Relaxed structures: Pnnm Zr2Se(010) on R-3m PtCoO2(0001)

2 cells of Zr2Se(010) on 14 of PtCoO2(0001), with [001] along [41-50]; the film is strained by +2.9% and +1.9% in the plane and −2.2% along its normal. The learned potential PET-MAD placed the film on the substrate, for up to three pairs of terminations. DFT then relaxed up to 6 Å on each side of the interface, with the rest of the substrate held and the rest of the film rigid, and the same atoms of each slab alone.

The interface (28 Co, 56 O, 28 Pt, 24 Se and 48 Zr atoms), relaxed in r2SCAN+rVV10:
184
Lattice="-1.4077 7.3145 0 -12.6691 -2.4382 0 0 0 40.32" pbc="T T F"
O -11.259 -1.626 7.037
O -8.444 -1.626 7.037
O -12.667 0.813 7.037
O -9.851 0.813 7.037
O -7.036 0.813 7.037
O -4.221 0.813 7.037
O -1.405 0.813 7.037
O -11.259 3.251 7.037
O -8.444 3.251 7.037
O -5.628 3.251 7.037
O -2.813 3.251 7.037
O -7.036 5.689 7.037
O -4.221 5.689 7.037
O -1.405 5.689 7.037
Co -12.667 -0.813 7.907
Co -9.852 -0.813 7.907
Co -7.037 -0.814 7.907
Co -11.26 1.625 7.907
Co -8.444 1.625 7.907
Co -5.629 1.625 7.907
Co -2.814 1.625 7.907
Co -12.667 4.063 7.907
Co -9.852 4.063 7.907
Co -7.037 4.063 7.907
Co -4.221 4.063 7.907
Co -1.406 4.063 7.907
Co -5.629 6.501 7.907
Co -2.814 6.501 7.907
O -11.26 -0.002 8.904
O -8.444 -0.002 8.904
O -5.629 -0.002 8.904
O -2.814 -0.002 8.904
O -12.667 2.436 8.904
O -9.852 2.436 8.904
O -7.037 2.436 8.904
O -4.221 2.436 8.904
O -1.406 2.436 8.904
O -11.26 4.874 8.904
O -8.444 4.874 8.904
O -5.629 4.874 8.904
O -2.814 4.874 8.904
O -1.406 7.312 8.904
Pt -11.262 -0.001 10.874
Pt -8.447 -0.001 10.874
Pt -5.631 -0.001 10.874
Pt -2.816 -0.001 10.874
Pt -12.669 2.437 10.874
Pt -9.854 2.437 10.874
Pt -7.039 2.437 10.874
Pt -4.223 2.437 10.874
Pt -1.408 2.437 10.874
Pt -11.262 4.875 10.874
Pt -8.447 4.875 10.874
Pt -5.631 4.875 10.874
Pt -2.816 4.875 10.874
Pt -1.408 7.313 10.874
O -11.264 -0.023 12.885
O -8.462 0 12.866
O -5.638 0.028 12.87
O -2.825 0.016 12.873
O -12.656 2.422 12.896
O -9.859 2.437 12.893
O -4.229 2.444 12.866
O -1.39 2.434 12.872
O -7.058 2.456 12.879
O -11.267 4.839 12.886
O -14.066 4.859 12.884
O -8.437 4.865 12.871
O -5.628 4.894 12.87
O -2.809 4.893 12.869
Co -7.053 0.826 13.83
Co -4.229 0.834 13.847
Co -1.392 0.808 13.837
Co -5.637 3.267 13.828
Co -2.801 3.257 13.816
Co -9.861 5.684 13.82
Co -7.037 5.709 13.827
Co -4.221 5.707 13.834
Co -11.257 -1.655 13.867
Co -12.663 0.79 13.875
Co -9.875 0.8 13.856
Co -11.27 3.221 13.896
Co -8.45 3.26 13.863
Co -1.392 5.679 13.865
O -7.052 -0.8 14.724
O -4.212 4.062 14.742
O -12.661 -0.855 14.836
O -9.841 -0.832 14.775
O -4.23 -0.769 14.818
O -8.487 1.625 14.838
O -2.794 1.635 14.773
O -5.672 1.656 14.809
O -9.833 4.062 14.846
O -7.024 4.102 14.804
O -1.41 4.055 14.8
O -2.821 6.505 14.789
O -11.272 1.58 14.862
O -12.652 4.03 14.866
Pt -4.155 3.826 16.847
Pt -7.138 -0.705 16.857
Pt -8.709 1.509 16.888
Pt -2.378 1.733 16.893
Pt -9.603 4.128 16.891
Pt -3.071 6.363 16.942
Pt -9.846 -0.994 16.976
Pt -4.369 -0.293 16.996
Pt -6.016 1.824 17.02
Pt -1.411 4.254 17.039
Pt -6.807 4.437 16.985
Pt -12.472 -1.368 17.164
Pt -11.486 1.23 17.224
Pt -12.287 3.809 17.308
Zr -4.789 5.385 18.748
Zr -4.061 1.962 18.752
Zr -0.797 2.614 19.031
Zr -7.23 3.103 19.138
Zr -1.557 6.198 19.075
Zr -6.371 -0.448 19.174
Se -8.83 0.926 19.191
Se -9.486 4.676 19.198
Zr -10.4 -1.231 19.492
Zr -11.069 2.489 19.502
Se -2.26 0.357 20.244
Se -2.949 3.999 20.279
Se -5.628 1.63 20.986
Se -6.331 5.197 20.977
Se -11.163 0.541 21.836
Zr -8.317 1.076 21.807
Zr -9.021 4.728 21.817
Se -11.87 4.2 21.852
Zr -0.172 0.766 21.957
Zr -0.853 4.424 21.961
Zr -3.135 2.065 22.197
Zr -3.848 5.732 22.186
Zr -5.716 -0.325 22.948
Zr -6.417 3.332 22.985
Zr -9.622 -1.064 23.604
Zr -10.32 2.59 23.604
Zr -12.801 0.229 24.514
Zr -2.382 0.308 24.531
Zr -13.505 3.887 24.514
Zr -3.085 3.965 24.531
Se -4.762 1.758 24.566
Se -5.466 5.415 24.566
Zr -7.614 1.234 24.982
Zr -8.318 4.891 24.982
Se -10.331 0.685 25.643
Se -11.035 4.342 25.643
Zr -5.16 -0.198 26.453
Se -0.364 0.729 26.526
Zr -5.864 3.459 26.453
Se -1.068 4.386 26.526
Zr -2.678 2.168 27.116
Zr -3.382 5.825 27.116
Zr -8.657 -0.882 27.227
Zr -9.361 2.776 27.227
Se -7.048 1.335 27.817
Se -7.751 4.992 27.817
Zr -11.852 0.419 27.89
Zr -12.556 4.076 27.89
Se -3.633 0.091 28.669
Se -4.337 3.748 28.669
Zr -0.908 0.621 29.356
Zr -1.612 4.279 29.356
Se -10.679 -1.258 29.713
Se -11.383 2.4 29.713
Zr -9.02 0.956 29.85
Zr -9.724 4.614 29.85
Zr -6.07 -0.372 29.852
Zr -6.774 3.285 29.852
Zr -3.563 2.003 30.683
Zr -4.266 5.661 30.683
Zr -12.33 0.324 31.334
Zr -13.034 3.981 31.334
Zr -9.167 -0.967 32.193
Zr -6.913 1.362 32.226
Zr -9.871 2.69 32.193
Zr -7.617 5.019 32.226
Se -4.485 -0.07 32.311
Se -5.188 3.587 32.311
Zr -1.512 0.505 32.487
Zr -2.216 4.162 32.487
Se -11.621 -1.439 33.327
Se -12.325 2.218 33.327

The strained slab of Pnnm Zr2Se(010) alone (24 Se and 48 Zr atoms), relaxed in r2SCAN+rVV10:
72
Lattice="-1.4077 7.3145 0 -12.6691 -2.4382 0 0 0 28" pbc="T T F"
Se -8.774 0.993 6.696
Se -9.477 4.65 6.696
Zr -4.234 1.863 6.918
Zr -4.937 5.519 6.918
Zr -6.493 -0.465 7.394
Zr -7.197 3.192 7.394
Zr -12.966 0.186 7.681
Zr -13.669 3.843 7.681
Se -2.052 0.386 7.841
Se -2.756 4.044 7.841
Zr -10.038 -1.147 8.018
Zr -10.742 2.511 8.018
Se -5.702 1.584 9.006
Se -6.406 5.241 9.006
Zr -8.409 1.063 9.563
Zr -9.113 4.72 9.563
Se -11.232 0.521 9.901
Se -11.936 4.178 9.901
Zr -0.208 0.748 10.018
Zr -3.193 2.06 9.994
Zr -0.912 4.405 10.018
Zr -3.897 5.718 9.994
Zr -5.751 -0.321 10.947
Zr -6.454 3.336 10.947
Zr -9.648 -1.071 11.576
Zr -10.352 2.586 11.576
Zr -12.853 0.22 12.451
Zr -2.433 0.299 12.468
Se -4.814 1.749 12.503
Zr -13.557 3.877 12.451
Zr -3.137 3.956 12.468
Se -5.518 5.406 12.503
Zr -7.666 1.224 12.919
Zr -8.37 4.882 12.919
Se -10.383 0.675 13.58
Se -11.086 4.333 13.58
Zr -5.212 -0.208 14.39
Zr -5.915 3.45 14.39
Se -0.416 0.72 14.463
Se -1.12 4.377 14.463
Zr -2.73 2.159 15.054
Zr -3.434 5.816 15.054
Zr -8.709 -0.891 15.164
Zr -9.413 2.767 15.164
Zr -11.904 0.41 15.827
Se -7.099 1.325 15.754
Zr -12.608 4.067 15.827
Se -7.803 4.983 15.754
Se -3.685 0.082 16.606
Se -4.389 3.739 16.606
Zr -0.96 0.612 17.294
Zr -1.664 4.27 17.294
Se -10.731 -1.267 17.65
Se -11.435 2.391 17.65
Zr -6.122 -0.381 17.789
Zr -9.072 0.947 17.787
Zr -6.826 3.276 17.789
Zr -9.775 4.604 17.787
Zr -3.614 1.994 18.62
Zr -4.318 5.652 18.62
Zr -12.382 0.314 19.271
Zr -13.085 3.972 19.271
Zr -9.218 -0.976 20.13
Zr -9.922 2.681 20.13
Se -4.536 -0.079 20.248
Zr -6.965 1.353 20.163
Se -5.24 3.578 20.248
Zr -7.669 5.01 20.163
Zr -1.564 0.495 20.425
Zr -2.268 4.153 20.425
Se -11.673 -1.448 21.264
Se -12.377 2.209 21.264

The interface (28 Co, 56 O, 28 Pt, 24 Se and 48 Zr atoms), relaxed in r2SCAN+rVV10:
184
Lattice="-1.4077 7.3145 0 -12.6691 -2.4382 0 0 0 40.32" pbc="T T F"
O -11.259 -1.626 7.135
O -8.444 -1.626 7.135
O -12.667 0.813 7.135
O -9.851 0.813 7.135
O -7.036 0.813 7.135
O -4.221 0.813 7.135
O -1.405 0.813 7.135
O -11.259 3.251 7.135
O -8.444 3.251 7.135
O -5.628 3.251 7.135
O -2.813 3.251 7.135
O -7.036 5.689 7.135
O -4.221 5.689 7.135
O -1.405 5.689 7.135
Co -12.667 -0.813 8.005
Co -9.852 -0.813 8.005
Co -7.037 -0.814 8.005
Co -11.26 1.625 8.005
Co -8.444 1.625 8.005
Co -5.629 1.625 8.005
Co -2.814 1.625 8.005
Co -12.667 4.063 8.005
Co -9.852 4.063 8.005
Co -7.037 4.063 8.005
Co -4.221 4.063 8.005
Co -1.406 4.063 8.005
Co -5.629 6.501 8.005
Co -2.814 6.501 8.005
O -11.26 -0.002 9.002
O -8.444 -0.002 9.002
O -5.629 -0.002 9.002
O -2.814 -0.002 9.002
O -12.667 2.436 9.002
O -9.852 2.436 9.002
O -7.037 2.436 9.002
O -4.221 2.436 9.002
O -1.406 2.436 9.002
O -11.26 4.874 9.002
O -8.444 4.874 9.002
O -5.629 4.874 9.002
O -2.814 4.874 9.002
O -1.406 7.312 9.002
Pt -11.262 -0.001 10.972
Pt -8.447 -0.001 10.972
Pt -5.631 -0.001 10.972
Pt -2.816 -0.001 10.972
Pt -12.669 2.437 10.972
Pt -9.854 2.437 10.972
Pt -7.039 2.437 10.972
Pt -4.223 2.437 10.972
Pt -1.408 2.437 10.972
Pt -11.262 4.875 10.972
Pt -8.447 4.875 10.972
Pt -5.631 4.875 10.972
Pt -2.816 4.875 10.972
Pt -1.408 7.313 10.972
O -11.275 -0.003 12.982
O -8.451 0.004 12.971
O -5.62 0.003 12.977
O -2.806 0.007 12.988
O -0.019 0.014 12.978
O -12.678 2.415 12.964
O -9.859 2.435 12.966
O -7.032 2.44 12.967
O -4.21 2.432 12.98
O -1.415 2.431 12.994
O -11.279 4.882 12.962
O -8.435 4.882 12.966
O -5.621 4.886 12.974
O -2.831 4.863 12.973
Co -8.456 -1.624 13.92
Co -9.874 0.809 13.935
Co -7.027 0.82 13.931
Co -11.284 3.241 13.917
Co -8.443 3.257 13.918
Co -5.611 3.254 13.934
Co -7.012 5.692 13.946
Co -1.423 5.683 13.922
Co -11.273 -1.628 13.951
Co -12.681 0.811 13.967
Co -4.212 0.813 13.967
Co -1.42 0.813 13.986
Co -2.817 3.249 13.971
Co -4.221 5.689 13.962
O -9.858 -0.827 14.879
O -7.026 -0.826 14.884
O -4.215 -0.811 14.937
O -11.276 1.63 14.899
O -8.463 1.642 14.87
O -5.633 1.637 14.873
O -12.687 4.052 14.851
O -9.872 4.057 14.854
O -7.013 4.063 14.885
O -4.226 4.068 14.927
O -1.406 4.075 14.89
O -2.807 6.491 14.894
O -12.672 -0.81 14.992
O -2.818 1.627 14.965
Pt -7.007 -0.71 16.927
Pt -8.462 1.527 16.904
Pt -9.664 4.035 16.893
Pt -12.796 4.021 17.047
Pt -6.987 4.13 17
Pt -9.868 -1.081 17.054
Pt -12.683 -0.769 17.14
Pt -11.275 1.74 17.136
Pt -5.598 1.693 17.065
Pt -1.428 4.029 17.128
Pt -2.815 6.416 17.122
Pt -4.266 4.101 17.243
Pt -4.167 -0.762 17.291
Pt -2.875 1.639 17.289
Se -7.666 0.615 18.976
Se -8.512 4.196 19.031
Zr -10.373 0.262 19.107
Zr -11.265 3.891 19.057
Zr -2.713 3.557 19.309
Zr -2.003 -0.064 19.352
Zr -5.033 1.029 19.443
Zr -5.864 4.83 19.422
Se -12.947 -0.379 19.788
Se -1.121 5.741 20.052
Zr -7.606 -1.24 20.855
Zr -8.257 2.404 20.914
Zr -11.397 -1.931 21.507
Zr -12.11 1.723 21.476
Zr -4.171 -0.581 22.064
Zr -4.86 3.069 22.056
Zr -1.976 1.744 22.189
Se -7.217 4.53 22.341
Zr -2.681 5.41 22.252
Se -6.519 0.854 22.371
Zr -9.468 0.306 22.762
Zr -10.165 3.969 22.753
Se -12.223 -0.203 23.39
Se -12.912 3.446 23.411
Zr -7.033 -1.123 24.171
Se -2.232 -0.206 24.241
Zr -7.737 2.534 24.171
Se -2.936 3.452 24.241
Zr -4.549 1.256 24.829
Zr -5.253 4.914 24.829
Zr -10.535 -1.79 24.949
Zr -11.239 1.867 24.949
Se -8.919 0.408 25.534
Se -9.623 4.065 25.534
Zr -1.052 1.919 25.601
Zr -1.755 5.577 25.601
Se -5.521 -0.82 26.416
Se -6.225 2.838 26.416
Zr -2.792 -0.315 27.075
Zr -3.496 3.342 27.075
Se -12.621 -2.189 27.488
Zr -10.948 0.047 27.529
Se -13.325 1.469 27.488
Zr -11.652 3.704 27.529
Zr -7.986 -1.304 27.55
Zr -8.69 2.353 27.55
Zr -5.44 1.107 28.403
Zr -6.143 4.764 28.403
Zr -1.616 1.822 29.053
Zr -2.32 5.479 29.053
Zr -8.708 0.466 29.944
Zr -9.412 4.123 29.944
Zr -10.981 -1.859 29.99
Zr -11.685 1.798 29.99
Se -6.354 -0.975 30.098
Se -7.058 2.682 30.098
Zr -3.516 -0.432 30.405
Zr -4.22 3.226 30.405
Se -0.794 0.085 30.986
Se -1.498 3.743 30.986
Zr -5.88 1.013 31.963
Zr -6.584 4.671 31.963
Se -10.58 0.106 32.132
Se -11.284 3.763 32.132
Zr -8.181 -1.322 32.241
Zr -8.884 2.335 32.241
Zr -2.361 1.681 32.558
Zr -3.064 5.339 32.558
Zr -12.033 -2.07 33.105
Zr -12.737 1.587 33.105
Se -3.913 -0.51 33.261
Se -4.617 3.148 33.261

The strained slab of Pnnm Zr2Se(010) alone (24 Se and 48 Zr atoms), relaxed in r2SCAN+rVV10:
72
Lattice="-1.4077 7.3145 0 -12.6691 -2.4382 0 0 0 28" pbc="T T F"
Se -7.58 0.656 6.697
Se -8.289 4.341 6.697
Zr -10.147 0.346 7.551
Zr -10.786 3.678 7.551
Se -13.039 -0.386 7.701
Se -13.745 3.285 7.701
Zr -2.125 -0.176 7.8
Zr -2.855 3.476 7.81
Zr -5.106 1.106 7.875
Zr -5.825 4.843 7.875
Zr -7.633 -1.236 8.686
Zr -8.247 2.439 8.67
Zr -11.387 -1.956 9.351
Zr -12.217 1.675 9.38
Zr -4.279 -0.589 10.242
Zr -2.011 1.748 10.221
Zr -4.978 3.069 10.219
Zr -2.712 5.391 10.222
Se -6.65 0.839 10.292
Se -7.358 4.516 10.292
Zr -9.505 0.315 10.702
Zr -10.203 3.946 10.702
Se -12.208 -0.236 11.363
Se -12.919 3.458 11.363
Zr -7.041 -1.123 12.174
Se -2.241 -0.206 12.243
Zr -7.745 2.534 12.174
Se -2.944 3.451 12.243
Zr -4.558 1.256 12.832
Zr -5.261 4.914 12.832
Zr -10.544 -1.79 12.952
Zr -11.247 1.867 12.952
Se -8.927 0.408 13.537
Se -9.631 4.065 13.537
Zr -1.06 1.919 13.604
Zr -1.764 5.577 13.604
Se -5.529 -0.82 14.419
Se -6.233 2.838 14.419
Zr -2.8 -0.315 15.078
Zr -3.504 3.342 15.078
Se -12.629 -2.189 15.491
Zr -10.956 0.047 15.532
Se -13.333 1.469 15.491
Zr -11.66 3.704 15.532
Zr -7.994 -1.304 15.553
Zr -8.698 2.353 15.553
Zr -5.448 1.107 16.405
Zr -6.152 4.764 16.405
Zr -1.624 1.822 17.055
Zr -2.328 5.479 17.055
Zr -8.716 0.466 17.947
Zr -9.42 4.123 17.947
Zr -10.989 -1.859 17.993
Zr -11.693 1.798 17.993
Se -6.362 -0.975 18.101
Se -7.066 2.682 18.101
Zr -3.524 -0.432 18.408
Zr -4.228 3.226 18.408
Se -0.802 0.085 18.989
Se -1.506 3.742 18.989
Zr -5.888 1.013 19.966
Zr -6.592 4.67 19.966
Se -10.588 0.106 20.134
Se -11.292 3.763 20.134
Zr -8.189 -1.322 20.244
Zr -8.893 2.335 20.244
Zr -2.369 1.681 20.561
Zr -3.072 5.339 20.561
Zr -12.042 -2.07 21.108
Zr -12.745 1.587 21.108
Se -3.922 -0.51 21.264
Se -4.625 3.147 21.264
